Relaxed surfaces of CuInTe2 (I-42d)

Miller indices refer to the conventional cell with roughly a = 6.2 Å, c = 12.3 Å. A slab's termination, or an adsorbate's site, needn't be the most stable one. Unless it was free, the lattice is the bulk crystal's, which may come from another functional.

A (110) slab with O2H added as an adsorbate (Cu4HIn4O2Te8, net moment 0.7 μB), relaxed in r2SCAN with the first 8 atoms held:
19
Lattice="7.6406 0 0 -2.5562 7.2003 0 0 0 21.2483" pbc="T T F"
Te 3.894 2.876 5.846
Te -1.295 6.179 5.9
In 3.593 0.315 6.675
Cu 6.071 3.774 6.673
Te 0.192 2.737 8.142
Cu 2.739 3.392 8.093
In -2.497 7.116 8.265
Te 2.553 6.016 8.482
Te 3.832 2.491 10.248
In -1.171 3.473 10.557
Te -1.06 6.341 10.593
Cu 1.45 7.108 10.585
Cu 7.467 0.256 12.106
In 2.573 3.635 12.555
Te 2.689 6.417 12.684
Te -0.045 2.626 12.944
O 3.707 2.773 14.062
H 3.769 0.897 14.274
O 3.032 1.528 14.336
